Relaxed structures: BeGaAlTe4

One point defect at a time was put into BeGaAlTe4: Ga-on-Al antisite; Al-on-Ga antisite; Te vacancy. The perfect cell has 35 atoms. Its lattice was held, and the atoms relaxed.

BeGaAlTe4 (I-4), relaxed in r2SCAN (VASP):
{"group": "I-4", "cell": {"a": 5.872, "c": 11.799}, "sites": [["Al", "2b", 0, 0, 0.5], ["Be", "2a", 0, 0, 0], ["Ga", "2d", 0, 0.5, 0.75], ["Te", "8g", 0.2236, 0.2527, 0.1266]]}

BeGaAlTe4 (I-4), relaxed in PBEsol (VASP):
{"group": "I-4", "cell": {"a": 5.799, "c": 11.676}, "sites": [["Al", "2b", 0, 0, 0.5], ["Be", "2a", 0, 0, 0], ["Ga", "2d", 0, 0.5, 0.75], ["Te", "8g", 0.2156, 0.2567, 0.1286]]}

A neutral Ga-on-Al antisite in BeGaAlTe4 (I-4), 35-atom cell, relaxed in r2SCAN (VASP):
{"group": "I-4", "cell": {"a": 13.131, "c": 11.799}, "sites": [["Al", "8g", 0.0999, 0.3001, 0.0001], ["Be", "2a", 0, 0, 0], ["Be", "8g", 0.0998, 0.2996, 0.5002], ["Ga", "2b", 0, 0, 0.5], ["Ga", "2c", 0, 0.5, 0.25], ["Ga", "8g", 0.0995, 0.8001, 0.7498], ["Te", "8g", 0.039, 0.1457, 0.1266], ["Te", "8g", 0.0457, 0.6612, 0.3734], ["Te", "8g", 0.0543, 0.6388, 0.8734], ["Te", "8g", 0.0621, 0.1541, 0.6273], ["Te", "8g", 0.2393, 0.7457, 0.1265]]}

A neutral Ga-on-Al antisite in BeGaAlTe4 (I-4), 35-atom cell, relaxed in PBEsol (VASP):
{"group": "I-4", "cell": {"a": 12.967, "c": 11.676}, "sites": [["Al", "8g", 0.0999, 0.8001, 0.7501], ["Be", "2d", 0, 0.5, 0.75], ["Be", "8g", 0.0999, 0.7996, 0.2502], ["Ga", "2a", 0, 0, 0], ["Ga", "2c", 0, 0.5, 0.25], ["Ga", "8g", 0.0993, 0.3001, 0.4997], ["Te", "8g", 0.035, 0.6458, 0.8786], ["Te", "8g", 0.0457, 0.1652, 0.1214], ["Te", "8g", 0.0544, 0.1348, 0.6213], ["Te", "8g", 0.066, 0.6538, 0.379], ["Te", "8g", 0.2354, 0.2458, 0.8787]]}

A neutral Ga-on-Al antisite in BeGaAlTe4 (I-4), 35-atom cell, relaxed in HSE06 (VASP):
{"group": "I-4", "cell": {"a": 13.074, "c": 11.779}, "sites": [["Al", "8g", 0.0999, 0.3, 0.0001], ["Be", "2a", 0, 0, 0], ["Be", "8g", 0.0998, 0.2998, 0.5002], ["Ga", "2b", 0, 0, 0.5], ["Ga", "2c", 0, 0.5, 0.25], ["Ga", "8g", 0.0996, 0.8, 0.7498], ["Te", "8g", 0.0383, 0.1454, 0.1265], ["Te", "8g", 0.0454, 0.6618, 0.3736], ["Te", "8g", 0.0546, 0.6381, 0.8736], ["Te", "8g", 0.0627, 0.1546, 0.6271], ["Te", "8g", 0.2386, 0.7453, 0.1263]]}

A neutral Al-on-Ga antisite in BeGaAlTe4 (I-4), 35-atom cell, relaxed in r2SCAN (VASP):
{"group": "I-4", "cell": {"a": 13.131, "c": 11.799}, "sites": [["Al", "2a", 0, 0, 0], ["Al", "2c", 0, 0.5, 0.25], ["Al", "8g", 0.0999, 0.7998, 0.7499], ["Be", "2d", 0, 0.5, 0.75], ["Be", "8g", 0.1003, 0.7996, 0.2504], ["Ga", "8g", 0.1, 0.3001, 0.4997], ["Te", "8g", 0.0389, 0.6457, 0.8767], ["Te", "8g", 0.0456, 0.1604, 0.1237], ["Te", "8g", 0.0543, 0.139, 0.6233], ["Te", "8g", 0.0612, 0.654, 0.3769], ["Te", "8g", 0.2388, 0.2458, 0.8765]]}

A neutral Al-on-Ga antisite in BeGaAlTe4 (I-4), 35-atom cell, relaxed in PBEsol (VASP):
{"group": "I-4", "cell": {"a": 12.967, "c": 11.676}, "sites": [["Al", "2a", 0, 0, 0], ["Al", "2c", 0, 0.5, 0.25], ["Al", "8g", 0.0998, 0.7998, 0.75], ["Be", "2d", 0, 0.5, 0.75], ["Be", "8g", 0.1003, 0.7996, 0.2504], ["Ga", "8g", 0.1001, 0.2999, 0.4998], ["Te", "8g", 0.0349, 0.6457, 0.8788], ["Te", "8g", 0.0456, 0.1647, 0.1217], ["Te", "8g", 0.0543, 0.135, 0.6213], ["Te", "8g", 0.0651, 0.654, 0.379], ["Te", "8g", 0.2348, 0.246, 0.8786]]}

A neutral Al-on-Ga antisite in BeGaAlTe4 (I-4), 35-atom cell, relaxed in HSE06 (VASP):
{"group": "I-4", "cell": {"a": 13.074, "c": 11.779}, "sites": [["Al", "2a", 0, 0, 0], ["Al", "2c", 0, 0.5, 0.25], ["Al", "8g", 0.0998, 0.7999, 0.7502], ["Be", "2d", 0, 0.5, 0.75], ["Be", "8g", 0.1003, 0.7997, 0.2502], ["Ga", "8g", 0.0999, 0.3, 0.4998], ["Te", "8g", 0.0382, 0.6454, 0.8765], ["Te", "8g", 0.0452, 0.1611, 0.1236], ["Te", "8g", 0.0546, 0.1383, 0.6236], ["Te", "8g", 0.0619, 0.6544, 0.3766], ["Te", "8g", 0.2383, 0.2456, 0.8762]]}

A neutral Te vacancy in BeGaAlTe4 (I-4), 35-atom cell, relaxed in r2SCAN (VASP):
34
Lattice="-2.9362 8.8087 -5.8995 8.8087 2.9362 -5.8995 2.9362 -8.8087 -5.8995" pbc="T T T"
Ga 6.463 2.966 -14.277
Te 4.483 1.357 -13.321
Te 7.359 -1.371 -13.239
Al 8.461 2.92 -12.278
Be 5.82 -0.047 -11.791
Al 2.95 2.912 -11.844
Al 8.79 -3.013 -11.713
Be 5.504 6.306 -11.522
Te 7.145 1.507 -10.411
Te 4.562 -1.535 -10.295
Te 1.329 1.476 -10.301
Te 4.552 4.438 -10.341
Te 7.216 7.377 -10.305
Te 4.632 10.214 -10.31
Te 7.434 -4.545 -10.088
Ga 2.946 -0.029 -8.853
Ga 8.829 0.095 -8.923
Ga 2.9 5.882 -8.817
Te 7.278 -1.537 -7.459
Te 4.397 -4.308 -7.441
Te 1.456 -1.673 -7.449
Te 4.405 1.638 -7.395
Te 7.308 4.216 -7.373
Te -1.415 7.549 -7.438
Te 1.498 4.223 -7.323
Be 2.925 -2.978 -5.909
Al 5.852 0.064 -5.87
Al -0.002 5.898 -5.939
Be -2.92 8.784 -5.897
Be 3.001 2.91 -5.788
Te 1.363 1.358 -4.7
Te 1.623 -4.434 -4.377
Te 4.237 -1.462 -4.429
Ga -0.015 2.828 -2.992

A neutral Te vacancy in BeGaAlTe4 (I-4), 35-atom cell, relaxed in PBEsol (VASP):
34
Lattice="-2.8994 8.6982 -5.838 8.6982 2.8994 -5.838 2.8994 -8.6982 -5.838" pbc="T T T"
Ga 6.356 2.954 -14.138
Te 4.403 1.302 -13.218
Te 7.295 -1.306 -13.122
Al 8.323 2.922 -12.173
Be 5.747 -0.045 -11.673
Al 2.909 2.873 -11.717
Al 8.684 -2.973 -11.591
Be 5.443 6.204 -11.416
Te 7.015 1.519 -10.289
Te 4.553 -1.54 -10.166
Te 1.267 1.474 -10.166
Te 4.538 4.351 -10.206
Te 7.087 7.319 -10.157
Te 4.614 10.067 -10.175
Te 7.301 -4.474 -9.951
Ga 2.912 -0.035 -8.755
Ga 8.717 0.097 -8.837
Ga 2.865 5.811 -8.725
Te 4.364 -4.203 -7.382
Te 1.407 -1.686 -7.38
Te 7.169 -1.567 -7.416
Te -1.374 7.503 -7.385
Te 4.38 1.659 -7.344
Te 1.473 4.122 -7.256
Te 7.197 4.12 -7.318
Al -0.001 5.826 -5.878
Be 2.886 -2.94 -5.845
Al 5.788 0.056 -5.811
Be -2.881 8.674 -5.834
Be 2.978 2.869 -5.72
Te 1.377 1.309 -4.646
Te 4.14 -1.421 -4.362
Te 1.652 -4.403 -4.303
Ga -0.006 2.796 -2.963

A neutral Te vacancy in BeGaAlTe4 (I-4), 35-atom cell, relaxed in HSE06 (VASP):
34
Lattice="-2.9234 8.7701 -5.8896 8.7701 2.9234 -5.8896 2.9234 -8.7701 -5.8896" pbc="T T T"
Ga 6.436 2.942 -14.258
Te 4.465 1.339 -13.295
Te 7.328 -1.357 -13.21
Al 8.421 2.906 -12.263
Be 5.797 -0.048 -11.768
Al 2.937 2.901 -11.826
Al 8.752 -3.002 -11.69
Be 5.473 6.285 -11.5
Te 7.106 1.503 -10.396
Te 4.554 -1.528 -10.276
Te 1.316 1.469 -10.29
Te 4.534 4.42 -10.322
Te 7.171 7.357 -10.28
Te 4.629 10.166 -10.297
Te 7.402 -4.534 -10.065
Ga 8.792 0.097 -8.911
Ga 2.935 -0.027 -8.836
Ga 2.883 5.861 -8.798
Te 4.375 -4.281 -7.43
Te 1.45 -1.676 -7.436
Te 7.244 -1.536 -7.449
Te 4.385 1.642 -7.378
Te 7.275 4.186 -7.356
Te -1.405 7.527 -7.424
Te 1.493 4.196 -7.304
Be 2.914 -2.964 -5.904
Al 5.827 0.063 -5.861
Al -0.001 5.875 -5.926
Be -2.903 8.747 -5.89
Be 2.988 2.897 -5.776
Te 1.355 1.353 -4.701
Te 1.627 -4.412 -4.376
Te 4.208 -1.456 -4.425
Ga -0.022 2.816 -2.989
